Relaxed surfaces of Mg2SnGeP4 (I-4)

Miller indices refer to the conventional cell with roughly a = 5.9 Å, c = 11.1 Å. A slab's termination, or an adsorbate's site, needn't be the most stable one. Unless it was free, the lattice is the bulk crystal's, which may come from another functional.

A (110) slab (3 Ge, 6 Mg, 12 P and 3 Sn atoms), relaxed in r2SCAN with the first 8 atoms held:
24
Lattice="6.9063 0 0 -1.9903 6.6133 0 0 0 24.761" pbc="T T F"
Mg 3.453 0 11.288
P 3.702 2.548 11.295
Ge -0.995 3.307 11.288
P -0.905 5.641 11.28
P 0.069 2.525 13.215
Mg 0 0 13.348
Sn 2.458 3.307 13.348
P 2.518 5.82 13.481
P 3.433 2.403 6.873
P -0.832 5.996 7.074
Mg 5.657 3.469 7.505
Ge 3.187 0.353 7.623
Mg 2.499 3.223 9.121
P 2.516 5.772 9.072
Sn 4.896 6.609 9.211
P 0.088 2.502 9.394
P 3.556 2.328 15.388
Ge 1.466 6.602 15.432
Mg -0.972 3.258 15.479
P -0.741 5.806 15.451
Sn 6.673 0.375 17.065
Mg 2.17 3.444 17.151
P 2.429 5.964 17.445
P -0.08 2.626 17.823

A (100) slab (4 Ge, 8 Mg, 16 P and 4 Sn atoms), relaxed in r2SCAN:
32
Lattice="5.8268 0 0 0 11.0854 0 0 0 25.796" pbc="T T F"
P 3.939 3.275 7.119
P 2.199 1.916 7.178
Sn 3.376 10.98 8.386
Ge 0.027 2.625 8.587
Mg 3.162 5.094 8.658
Mg 5.388 8.996 9.001
P 1.235 4.183 9.882
P 4.204 7.001 10
P 1.679 9.819 10.005
P 4.612 1.334 10.07
Mg 2.93 2.767 11.33
Ge 2.844 8.362 11.39
Sn 5.775 5.611 11.461
Mg 0.149 11.067 11.604
P 1.462 7.105 12.764
P 4.289 9.603 12.816
P 1.452 1.562 13.032
P 4.451 4.061 12.98
Mg 2.764 5.525 14.192
Sn 2.966 0.068 14.335
Ge 0.07 2.82 14.406
Mg 5.81 8.31 14.466
P 4.129 6.876 15.726
P 4.536 1.459 15.796
P 1.235 4.276 15.791
P 1.678 9.726 15.914
Mg 3.352 3.453 16.795
Mg 5.579 10.637 17.138
Ge 2.886 8.168 17.209
Sn 5.364 5.438 17.41
P 0.714 7.459 18.618
P 4.801 8.818 18.677

A (001) slab (6 Ge, 12 Mg, 24 P and 6 Sn atoms), relaxed in r2SCAN with the first 24 atoms held:
48
Lattice="5.8268 0 0 0 11.6536 0 0 0 30.9481" pbc="T T F"
P 4.459 1.556 12.703
P 1.368 4.271 12.703
P 4.459 7.383 12.703
P 1.368 10.097 12.703
Mg 2.913 0 14.023
Ge 0 2.913 14.023
Mg 2.913 5.827 14.023
Ge 0 8.74 14.023
P 1.357 1.546 15.343
P 4.47 4.281 15.343
P 1.357 7.372 15.343
P 4.47 10.108 15.343
Sn 0 0 16.794
Mg 2.913 2.913 16.794
Sn 0 5.827 16.794
Mg 2.913 8.74 16.794
P 4.281 1.357 18.245
P 1.546 4.47 18.245
P 4.281 7.184 18.245
P 1.546 10.296 18.245
Ge 2.913 0 19.565
Mg 0 2.913 19.565
Ge 2.913 5.827 19.565
Mg 0 8.74 19.565
P 0.879 11.041 7.023
P 4.918 0.697 7.055
Ge 2.892 0.029 8.385
Mg 5.579 2.607 8.562
Mg 0.22 9.179 8.562
Ge 2.178 5.187 8.741
P 1.551 7.226 9.647
P 4.215 4.487 9.73
P 1.619 1.44 9.813
P 4.143 10.243 9.806
Mg 5.791 5.841 11.207
Mg 5.813 11.651 11.192
Sn 2.936 2.923 11.283
Sn 2.886 8.695 11.266
P 4.231 4.418 20.925
P 1.596 7.158 20.888
P 4.18 10.266 20.879
P 1.603 1.365 21.014
Sn 2.169 3.536 22.16
Mg 5.547 6.17 22.213
Mg 0.249 11.212 22.172
Sn 2.895 8.714 22.448
P 4.987 7.986 23.841
P 0.81 9.445 23.844

A (102) slab (6 Ge, 12 Mg, 24 P and 6 Sn atoms), relaxed in r2SCAN with the first 16 atoms held:
48
Lattice="5.8268 0 0 0 16.084 0 0 0 24.585" pbc="T T F"
P 1.357 15.802 11.176
Mg 2.913 1.709 11.285
P 1.546 3.837 11.264
Ge 2.913 5.73 11.285
P 1.556 7.631 11.298
Sn 2.913 9.751 11.285
Mg 2.913 13.772 11.285
P 1.368 11.735 11.401
P 4.271 5.649 13.184
Mg 0 3.619 13.293
Mg 0 7.64 13.293
P 4.459 9.768 13.272
Ge 0 11.661 13.293
P 4.47 13.562 13.306
Sn 0 15.682 13.293
P 4.281 1.582 13.409
P 1.197 3.939 6.967
P 1.374 8.141 7.029
P 1.526 11.817 7.067
P 1.184 15.872 7.256
Mg 2.547 1.948 7.581
Mg 2.525 5.932 7.592
Ge 2.503 9.857 7.754
Sn 2.599 13.92 7.794
Sn 0.09 3.845 9.159
Mg 0.022 7.827 9.209
P 4.292 9.884 9.189
Mg 0.035 11.845 9.206
P 4.462 1.741 9.254
P 4.529 13.982 9.299
Ge 5.822 15.954 9.268
P 4.306 5.808 9.39
P 1.412 11.581 15.152
P 1.534 3.363 15.327
Sn 2.903 5.438 15.305
Mg 2.928 9.568 15.335
P 1.552 15.697 15.309
Ge 2.988 1.49 15.411
P 1.444 7.518 15.391
Mg 2.98 13.6 15.416
Ge 5.476 7.48 16.74
Sn 5.444 11.524 16.87
Mg 5.476 3.349 16.989
Mg 5.438 15.552 16.985
P 3.982 1.432 17.449
P 4.349 5.627 17.377
P 4.404 9.326 17.493
P 4.23 13.4 17.665

A (103) slab (8 Ge, 16 Mg, 32 P and 8 Sn atoms), relaxed in r2SCAN with the first 24 atoms held:
64
Lattice="5.8268 0 0 0 20.6991 0 0 0 26.8022" pbc="T T F"
P 4.281 4.892 11.177
P 1.368 15.242 11.177
Mg 0 6.913 11.459
Mg 2.913 17.263 11.459
P 4.271 8.925 11.746
P 1.357 19.275 11.746
Mg 2.913 0.508 12.239
Mg 0 10.858 12.239
P 1.546 2.6 12.631
P 4.459 12.949 12.631
Ge 2.913 4.453 13.019
Ge 0 14.802 13.019
P 1.556 6.315 13.401
P 4.47 16.664 13.401
Sn 2.913 8.397 13.799
Sn 0 18.747 13.799
P 1.368 10.321 14.298
P 4.281 20.67 14.298
Mg 0 1.992 14.579
Mg 2.913 12.342 14.579
P 4.271 4.004 14.866
P 1.357 14.354 14.866
Mg 0 5.937 15.359
Mg 2.913 16.286 15.359
P 5.283 4.988 7.498
P 4.228 9.496 7.889
P 1.138 20.126 7.937
Sn 5.645 7.422 8.138
Sn 2.183 17.829 8.237
P 4.141 13.74 8.403
P 1.052 3.811 8.529
Mg 2.413 1.44 8.581
Mg 5.489 11.639 8.624
Mg 3.091 5.246 9.016
Mg 5.581 15.577 9.254
P 4.408 17.866 9.405
P 1.776 7.359 9.602
Ge 2.949 9.354 9.862
Ge 5.739 19.765 9.861
P 4.382 0.983 10.216
P 1.586 11.211 10.228
Sn 3.003 13.337 10.56
Sn 5.816 3.016 10.71
P 1.526 18.362 15.689
P 4.466 8.061 15.811
Ge 2.855 20.181 16.106
Ge 0.071 9.921 16.268
P 1.473 1.33 16.628
P 4.478 11.806 16.571
Sn 2.922 3.489 16.941
Sn 0.076 13.83 16.956
P 4.635 15.952 17.253
P 1.354 5.413 17.451
Mg 2.548 7.724 17.487
Mg 0.203 18.006 17.768
P 3.899 19.39 18.113
Mg 2.591 11.626 18.218
Mg 5.325 0.923 18.299
P 1.111 9.595 18.274
Ge 2.824 15.909 18.551
P 4.371 3.116 18.974
P 1.637 13.96 18.984
P 2.419 18.116 19.221
Ge 0.598 4.083 19.294

A (211) slab (5 Ge, 10 Mg, 20 P and 5 Sn atoms), relaxed in r2SCAN with the first 14 atoms held:
40
Lattice="6.9063 0 0 -0.4677 10.7416 0 0 0 26.6535" pbc="T T F"
P 2.05 2.257 11.146
Ge 2.985 8.371 11.599
P 0.777 9.075 11.883
Sn 1.99 4.527 12.233
P 6.507 5.198 12.656
Mg 0.995 0.683 12.868
P 5.534 1.579 13.248
Mg 6.439 7.581 13.502
P 4.04 8.365 13.683
Ge 5.443 3.737 14.136
P 3.235 4.441 14.42
Sn 3.981 10.635 14.77
P 2.059 0.564 15.193
Mg 2.985 6.791 15.404
Sn 4.6 3.915 7.141
P 2.077 3.633 7.447
P 0.853 0.192 7.994
P 6.324 6.893 8.407
Mg 2.749 10.658 8.443
Mg 1.613 5.819 8.615
Ge 0.962 2.324 9.023
P 5.621 2.953 9.285
Sn -0.364 9.051 9.578
Mg 5.491 5.386 10.26
P 4.189 9.853 10.252
P 3.089 6.213 10.697
Mg 4.468 1.561 10.988
P 0.652 7.732 15.623
Mg 2.041 2.951 16.122
P 6.549 3.754 16.236
Ge 0.55 9.734 16.739
P 5.219 10.666 17.037
Sn 6.573 6.079 17.156
Mg 5.049 2.376 17.655
P 4.272 6.849 17.656
Mg 3.661 9.149 18.268
Ge 2.824 5.373 18.501
P 2.824 3.171 18.608
P 1.254 8.977 18.966
P 1.027 6.77 19.224
